Relaxed structures from a DFT study of C on As's site at the Ga core of the Lomer edge dislocation in GaAs (F-43m)

They can include metastable forms and reference structures, such as a clean host or a free molecule. Learned potentials proposed many of the starting structures, and made any amorphous part.

The defect in the dipole's cell (As279CGa280, charge -1), relaxed in r2SCAN:
560
Lattice="19.9079 -20.1493 -2.0116 19.9108 20.1493 1.9971 0 0 16.0337" pbc="T T T"
As 10.615 -5.323 -0.11
Ga 19.945 -17.997 -0.01
As 22.045 -16.565 -0.012
As 18.083 -16.488 -0.008
Ga 24.436 -12.289 -0.01
Ga 20.446 -12.238 -0.009
Ga 16.527 -12.119 -0.018
Ga 12.629 -11.977 -0.009
As 26.51 -10.893 -0.012
As 22.461 -10.809 -0.009
As 10.615 -10.673 -0.007
As 18.528 -10.749 -0.01
As 14.617 -10.646 -0.029
Ga 8.664 -6.683 -0.02
Ga 12.567 -6.683 -0.021
Ga 16.504 -6.57 -0.007
Ga 20.381 -6.478 -0.008
Ga 24.396 -6.466 -0.011
Ga 28.487 -6.39 -0.011
Ga 32.564 -6.391 -0.013
As 6.733 -5.246 0
As 14.497 -5.246 -0.003
As 18.362 -5.043 -0.004
As 22.328 -5.028 -0.01
As 26.371 -4.978 -0.008
As 34.68 -4.977 -0.016
As 30.526 -4.873 -0.012
Ga 9.405 -1.258 0.006
Ga 11.827 -1.257 0.005
Ga 5.537 -0.83 0.005
Ga 15.695 -0.83 0.002
Ga 1.53 -0.741 -0.001
Ga 19.703 -0.741 -0.008
Ga 23.74 -0.697 -0.007
Ga 37.312 -0.696 -0.018
Ga 27.797 -0.625 -0.012
Ga 33.252 -0.625 -0.013
As 19.549 -19.396 1.995
Ga 18.297 -15.072 1.993
Ga 22.258 -15.14 1.992
As 20.338 -13.659 1.995
As 24.353 -13.75 1.992
As 16.468 -13.502 1.988
Ga 18.535 -9.359 1.995
Ga 22.468 -9.363 1.995
Ga 26.508 -9.402 1.991
Ga 10.615 -9.335 1.999
Ga 14.618 -9.326 1.992
As 8.615 -8.006 1.996
As 12.615 -8.006 1.995
As 16.578 -7.935 1.998
As 20.477 -7.902 1.996
As 24.475 -7.928 1.994
As 28.508 -7.888 1.992
Ga 10.616 -4.045 1.953
Ga 6.833 -3.874 1.995
Ga 14.4 -3.874 1.993
Ga 18.177 -3.628 1.998
Ga 22.145 -3.595 1.994
Ga 26.238 -3.517 1.996
Ga 34.812 -3.516 1.989
Ga 30.526 -3.369 1.992
As 8.788 -2.531 2
As 12.444 -2.531 1.999
As 5.114 -2.222 2.004
As 16.119 -2.222 2.001
As 20.058 -2.144 1.996
As 24.068 -2.118 1.998
As 36.983 -2.116 1.987
As 28.222 -2.011 1.992
As 32.827 -2.011 1.992
Ga 8.195 1.896 2.002
Ga 13.039 1.896 2
Ga 4.055 2.1 2.004
Ga 17.179 2.1 1.998
Ga 21.197 2.151 1.998
Ga 25.11 2.217 1.993
Ga 35.941 2.217 1.99
Ga 28.79 2.674 1.995
Ga 32.26 2.673 1.989
As 10.617 3.098 1.999
As 6.251 3.454 1.996
As 14.982 3.454 1.993
As 19.097 3.584 1.999
As 23.058 3.662 1.994
As 26.768 3.933 1.994
As 34.283 3.932 1.989
As 30.525 4.272 1.992
Ga 8.603 7.72 2.003
Ga 12.632 7.721 2.003
Ga 16.706 7.859 2.001
Ga 20.696 7.912 1.995
Ga 24.614 8.031 1.985
Ga 28.512 8.172 1.99
As 10.617 9.239 2.001
As 14.632 9.255 2.001
As 18.681 9.341 1.996
As 22.613 9.401 1.994
As 26.524 9.503 1.971
Ga 24.638 13.579 1.994
Ga 16.747 13.684 1.998
Ga 20.761 13.671 1.996
As 18.815 15.122 1.997
As 22.78 15.106 1.997
Ga 19.942 -17.993 3.998
As 22.044 -16.563 3.997
As 18.08 -16.481 4.001
Ga 24.439 -12.29 3.994
Ga 20.449 -12.239 3.999
Ga 16.539 -12.134 4
Ga 12.631 -11.981 4.002
As 26.512 -10.894 3.994
As 18.533 -10.752 3.999
As 22.464 -10.81 3.999
As 10.615 -10.675 4.003
As 14.631 -10.667 4.002
Ga 8.641 -6.673 4.004
Ga 12.591 -6.673 4.002
Ga 16.504 -6.565 4.001
Ga 20.382 -6.477 4
Ga 24.397 -6.466 3.998
Ga 28.488 -6.39 3.997
Ga 32.564 -6.391 3.995
As 10.615 -5.348 4.002
As 6.727 -5.229 4.004
As 14.505 -5.229 4.001
As 18.363 -5.041 4.001
As 22.329 -5.027 3.998
As 26.371 -4.978 4
As 34.679 -4.977 3.992
As 30.526 -4.873 3.996
Ga 9.4 -1.251 4.004
Ga 11.832 -1.251 4.003
Ga 5.545 -0.826 4.005
Ga 15.688 -0.826 4.002
Ga 1.53 -0.737 4.008
Ga 19.703 -0.737 4
Ga 23.741 -0.696 4.002
Ga 37.312 -0.694 3.991
Ga 27.797 -0.624 3.997
Ga 33.252 -0.623 3.996
As 7.752 0.514 4.004
As 13.481 0.514 4.003
As 3.677 0.696 4.007
As 17.556 0.696 4
As 21.593 0.752 4.003
As 25.612 0.841 3.998
As 35.44 0.841 3.995
As 29.28 1.337 4
As 31.769 1.337 3.994
Ga 10.617 4.632 4.004
Ga 6.413 4.899 4.004
Ga 14.821 4.899 4.001
Ga 18.884 5.008 4.002
Ga 22.845 5.078 3.995
Ga 26.679 5.305 3.998
Ga 34.372 5.305 3.993
Ga 30.526 5.575 3.994
As 8.586 6.207 4.004
As 12.649 6.207 4.003
As 16.789 6.399 4.003
As 20.804 6.491 3.998
As 24.672 6.648 3.992
As 28.515 6.839 3.995
As 32.536 6.839 3.993
Ga 10.618 10.748 4.003
Ga 14.636 10.747 4.004
Ga 18.674 10.787 4
Ga 22.607 10.791 4
Ga 26.524 10.823 3.992
As 16.668 12.222 4.001
As 20.664 12.248 4
As 24.563 12.215 4
As 12.635 12.26 4.003
Ga 22.966 16.522 4
Ga 18.998 16.555 4.002
As 21.086 18.006 4.001
As 19.549 -19.397 6.001
Ga 18.296 -15.071 6.008
Ga 22.257 -15.138 6
As 20.337 -13.657 6.005
As 24.347 -13.742 6
As 16.468 -13.502 6.012
Ga 18.535 -9.36 6.004
Ga 22.469 -9.364 6.003
Ga 26.508 -9.403 5.999
Ga 10.616 -9.336 6.007
Ga 14.617 -9.325 6.011
As 8.616 -8.006 6.012
As 12.615 -8.006 6.01
As 16.579 -7.935 6.004
As 20.478 -7.902 6.003
As 24.475 -7.929 6.002
As 28.508 -7.889 6
Ga 6.833 -3.874 6.012
Ga 14.4 -3.874 6.01
Ga 18.177 -3.628 6.004
Ga 22.145 -3.595 6.002
Ga 26.238 -3.517 6.004
Ga 34.812 -3.516 5.997
Ga 30.526 -3.37 6
As 8.789 -2.531 6.007
As 12.443 -2.533 6.007
As 5.113 -2.222 6.006
As 16.119 -2.222 6.003
As 20.057 -2.145 6.003
As 24.068 -2.118 6.006
As 36.983 -2.116 5.995
As 28.223 -2.011 6.001
As 32.827 -2.011 6
Ga 8.194 1.897 6.006
Ga 13.04 1.897 6.004
Ga 4.054 2.101 6.009
Ga 17.18 2.101 6.002
Ga 21.2 2.156 6.006
Ga 25.11 2.219 6.002
Ga 35.942 2.219 5.999
Ga 28.791 2.677 6.004
Ga 32.259 2.676 5.997
As 10.617 3.098 6.008
As 6.25 3.455 6.013
As 14.983 3.455 6.01
As 19.098 3.585 6.007
As 23.061 3.669 6.003
As 26.767 3.935 6.003
As 34.283 3.934 5.998
As 30.525 4.277 6
Ga 8.603 7.72 6.004
Ga 12.632 7.72 6.004
Ga 16.704 7.858 6.004
Ga 20.692 7.911 6.003
Ga 24.602 8.016 6.003
Ga 28.511 8.168 6.001
As 10.617 9.238 6.006
As 14.631 9.255 6.007
As 18.678 9.34 6.003
As 22.609 9.398 6.004
As 26.51 9.482 6.002
Ga 24.639 13.584 6.002
Ga 16.747 13.684 6.006
Ga 20.76 13.673 6.004
As 18.813 15.123 6.006
As 22.779 15.108 6.003
Ga 10.616 -4.046 6.052
Ga 19.944 -17.997 8.005
As 22.045 -16.562 8.004
As 18.083 -16.487 8.009
Ga 24.436 -12.288 8.005
Ga 20.446 -12.238 8.009
Ga 16.527 -12.119 8.018
Ga 12.629 -11.977 8.013
As 26.511 -10.893 8.004
As 22.461 -10.808 8.009
As 10.615 -10.673 8.012
As 18.529 -10.75 8.01
As 14.617 -10.646 8.032
Ga 8.664 -6.683 8.028
Ga 12.568 -6.682 8.027
Ga 16.505 -6.571 8.009
Ga 20.382 -6.479 8.008
Ga 24.396 -6.467 8.006
Ga 28.488 -6.391 8.005
Ga 32.564 -6.391 8.003
As 6.734 -5.246 8.008
As 14.499 -5.247 8.005
As 18.362 -5.044 8.006
As 22.328 -5.028 8.006
As 26.371 -4.979 8.008
As 34.68 -4.978 8
As 30.526 -4.874 8.004
Ga 9.405 -1.258 8.002
Ga 11.828 -1.258 8.001
Ga 5.537 -0.83 8.005
Ga 15.696 -0.83 8.002
Ga 1.529 -0.74 8.014
Ga 19.704 -0.74 8.007
Ga 23.74 -0.697 8.01
Ga 37.312 -0.695 7.999
Ga 27.797 -0.625 8.005
Ga 33.252 -0.624 8.004
As 7.751 0.498 8.015
As 13.482 0.498 8.014
As 3.675 0.696 8.014
As 17.557 0.697 8.007
As 21.593 0.751 8.009
As 25.612 0.841 8.006
As 35.441 0.841 8.003
As 29.28 1.337 8.007
As 31.769 1.337 8.001
Ga 10.617 4.648 7.997
Ga 6.408 4.915 8.008
Ga 14.827 4.915 8.004
Ga 18.885 5.01 8.009
Ga 22.845 5.079 8.01
Ga 26.679 5.306 8.008
Ga 34.372 5.305 8.003
Ga 30.526 5.575 8.006
As 8.584 6.215 8.009
As 12.651 6.215 8.009
As 16.795 6.407 8.011
As 20.805 6.492 8.008
As 24.672 6.648 8.015
As 28.516 6.839 8.007
As 32.536 6.839 8.006
Ga 10.618 10.748 8.01
Ga 14.635 10.746 8.011
Ga 18.673 10.786 8.008
Ga 22.607 10.791 8.008
Ga 26.524 10.824 8.011
As 16.667 12.221 8.01
As 20.664 12.247 8.008
As 24.563 12.215 8.005
As 12.635 12.26 8.011
Ga 22.966 16.521 8.006
Ga 18.998 16.555 8.01
As 21.086 18.005 8.008
As 10.616 -5.324 8.116
As 19.543 -19.396 10.01
Ga 18.3 -15.076 10.013
Ga 22.259 -15.14 10.01
As 20.338 -13.659 10.013
As 24.35 -13.744 10.009
As 16.472 -13.51 10.014
Ga 18.527 -9.358 10.015
Ga 22.464 -9.361 10.013
Ga 26.506 -9.402 10.008
Ga 10.616 -9.322 10.008
Ga 14.584 -9.288 10.041
As 16.569 -7.934 10.015
As 20.47 -7.9 10.014
As 24.472 -7.928 10.011
As 28.507 -7.889 10.009
Ga 6.805 -3.909 10.027
Ga 14.429 -3.909 10.024
Ga 18.176 -3.637 10.012
Ga 22.142 -3.597 10.011
Ga 26.237 -3.518 10.012
Ga 34.814 -3.517 10.005
Ga 30.526 -3.37 10.009
As 8.86 -2.664 9.975
As 12.373 -2.666 9.974
As 5.117 -2.225 10.007
As 16.116 -2.226 10.005
As 20.053 -2.148 10.01
As 24.066 -2.119 10.014
As 36.986 -2.117 10.003
As 28.221 -2.012 10.009
As 32.828 -2.012 10.008
Ga 8.205 1.93 9.967
Ga 13.03 1.93 9.965
Ga 4.056 2.104 10.009
Ga 17.177 2.105 10.003
Ga 21.198 2.152 10.013
Ga 25.11 2.217 10.01
Ga 35.941 2.217 10.007
Ga 28.79 2.674 10.012
Ga 32.259 2.673 10.005
As 10.617 3.123 10.008
As 6.251 3.47 10.014
As 14.983 3.47 10.011
As 19.096 3.586 10.014
As 23.058 3.663 10.011
As 26.768 3.933 10.012
As 34.283 3.932 10.007
As 30.525 4.273 10.008
Ga 8.604 7.723 10.014
Ga 12.631 7.723 10.014
Ga 16.707 7.861 10.015
Ga 20.696 7.912 10.013
Ga 24.614 8.031 10.022
Ga 28.512 8.172 10.012
As 10.617 9.24 10.015
As 14.632 9.256 10.017
As 18.681 9.342 10.013
As 22.613 9.401 10.014
As 26.524 9.503 10.032
Ga 24.638 13.579 10.011
Ga 16.747 13.683 10.014
Ga 20.761 13.671 10.012
As 18.815 15.122 10.013
As 22.781 15.106 10.008
As 8.647 -7.954 10.072
As 12.583 -7.953 10.07
Ga 10.616 -4.288 10.375
Ga 19.944 -17.997 12.016
As 22.045 -16.562 12.015
As 18.083 -16.487 12.018
Ga 24.437 -12.288 12.014
Ga 20.448 -12.24 12.017
Ga 16.537 -12.132 12.017
Ga 12.622 -11.977 12.019
As 26.511 -10.893 12.013
As 18.531 -10.753 12.016
As 22.462 -10.809 12.016
As 10.615 -10.664 12.02
As 14.626 -10.669 12.018
Ga 16.446 -6.57 12.018
Ga 8.952 -6.492 12.021
Ga 12.28 -6.492 12.02
Ga 20.355 -6.475 12.016
Ga 24.387 -6.466 12.015
Ga 28.485 -6.391 12.014
Ga 32.567 -6.392 12.013
C 10.616 -5.407 12.019
As 6.823 -5.271 12.021
As 14.408 -5.271 12.018
As 18.32 -5.047 12.018
As 22.311 -5.03 12.015
As 26.365 -4.979 12.017
As 34.686 -4.979 12.009
As 30.526 -4.875 12.013
Ga 8.722 -1.504 12.021
Ga 12.511 -1.504 12.02
Ga 5.466 -0.843 12.022
Ga 15.767 -0.844 12.019
Ga 1.515 -0.744 12.024
Ga 19.718 -0.745 12.016
Ga 23.744 -0.698 12.018
Ga 37.309 -0.696 12.008
Ga 27.798 -0.625 12.013
Ga 33.251 -0.624 12.012
As 7.7 0.612 12.02
As 13.533 0.611 12.019
As 3.649 0.716 12.023
As 17.584 0.715 12.017
As 21.599 0.752 12.018
As 25.614 0.84 12.014
As 35.439 0.84 12.012
As 29.28 1.336 12.016
As 31.769 1.336 12.009
Ga 10.617 4.65 12.02
Ga 6.413 4.914 12.022
Ga 14.821 4.914 12.018
Ga 18.883 5.009 12.019
Ga 22.841 5.073 12.015
Ga 26.68 5.304 12.017
Ga 34.371 5.304 12.011
Ga 30.526 5.571 12.012
As 8.585 6.216 12.021
As 12.649 6.217 12.02
As 16.792 6.405 12.02
As 20.803 6.49 12.016
As 24.669 6.64 12.017
As 28.517 6.836 12.015
As 32.534 6.837 12.013
Ga 10.618 10.749 12.021
Ga 14.637 10.747 12.021
Ga 18.678 10.788 12.018
Ga 22.614 10.792 12.019
Ga 26.558 10.861 12.042
As 16.671 12.222 12.018
As 20.672 12.249 12.018
As 24.573 12.216 12.017
As 12.636 12.26 12.02
Ga 22.968 16.513 12.014
Ga 19.001 16.553 12.018
As 21.09 18.002 12.016
Ga 10.616 -4.29 13.662
As 19.55 -19.399 14.019
Ga 18.299 -15.076 14.023
Ga 22.257 -15.139 14.02
As 20.337 -13.659 14.022
As 24.348 -13.742 14.019
As 16.471 -13.51 14.02
Ga 18.527 -9.358 14.018
Ga 22.465 -9.362 14.02
Ga 26.506 -9.402 14.017
Ga 10.615 -9.322 14.031
Ga 14.584 -9.288 13.995
As 8.647 -7.953 13.97
As 12.583 -7.953 13.969
As 16.57 -7.933 14.02
As 20.471 -7.901 14.02
As 24.472 -7.928 14.019
As 28.507 -7.889 14.018
Ga 6.804 -3.909 14.015
Ga 14.427 -3.909 14.011
Ga 18.175 -3.637 14.023
Ga 22.142 -3.597 14.019
Ga 26.237 -3.518 14.02
Ga 34.814 -3.517 14.013
Ga 30.525 -3.37 14.017
As 5.116 -2.225 14.036
As 16.115 -2.226 14.034
As 20.053 -2.148 14.021
As 24.065 -2.119 14.022
As 36.986 -2.118 14.012
As 28.221 -2.012 14.017
As 32.828 -2.012 14.016
Ga 4.056 2.104 14.037
Ga 17.177 2.104 14.031
Ga 21.198 2.151 14.024
Ga 25.11 2.217 14.019
Ga 35.942 2.217 14.016
Ga 28.791 2.673 14.02
Ga 32.259 2.673 14.014
As 10.617 3.123 14.033
As 6.251 3.47 14.029
As 14.983 3.47 14.026
As 19.097 3.586 14.025
As 23.058 3.663 14.02
As 26.768 3.932 14.02
As 34.282 3.931 14.015
As 30.525 4.272 14.017
Ga 8.604 7.722 14.027
Ga 12.631 7.723 14.027
Ga 16.706 7.86 14.025
Ga 20.694 7.91 14.021
Ga 24.604 8.018 14.021
Ga 28.519 8.172 14.018
As 10.617 9.24 14.025
As 14.632 9.256 14.026
As 18.68 9.341 14.021
As 22.61 9.398 14.021
As 26.515 9.48 14.019
Ga 24.696 13.579 14.019
Ga 16.757 13.684 14.023
Ga 20.787 13.674 14.021
As 18.831 15.12 14.022
As 22.823 15.102 14.019
As 8.86 -2.666 14.067
As 12.371 -2.666 14.065
Ga 8.205 1.93 14.074
Ga 13.03 1.93 14.072
As 7.751 0.498 16.025
As 13.482 0.498 16.024
As 3.676 0.696 16.033
As 17.557 0.696 16.026
As 21.592 0.749 16.027
As 25.612 0.839 16.022
As 35.441 0.84 16.02
As 29.28 1.336 16.025
As 31.769 1.336 16.018
Ga 10.617 4.648 16.044
Ga 6.408 4.914 16.036
Ga 14.826 4.914 16.033
Ga 18.885 5.009 16.03
Ga 22.842 5.073 16.025
Ga 26.681 5.304 16.024
Ga 34.37 5.304 16.018
Ga 30.526 5.571 16.021
As 8.584 6.214 16.032
As 12.65 6.215 16.031
As 16.795 6.406 16.03
As 20.804 6.491 16.025
As 24.669 6.64 16.024
As 28.518 6.837 16.021
As 32.534 6.837 16.02
Ga 10.618 10.748 16.03
Ga 14.637 10.747 16.03
Ga 18.678 10.788 16.025
Ga 22.614 10.792 16.023
Ga 26.557 10.862 15.995
As 16.671 12.222 16.027
As 20.671 12.249 16.024
As 24.572 12.217 16.021
As 12.636 12.26 16.029
Ga 22.968 16.512 16.025
Ga 19.001 16.553 16.026
As 21.09 18.001 16.026
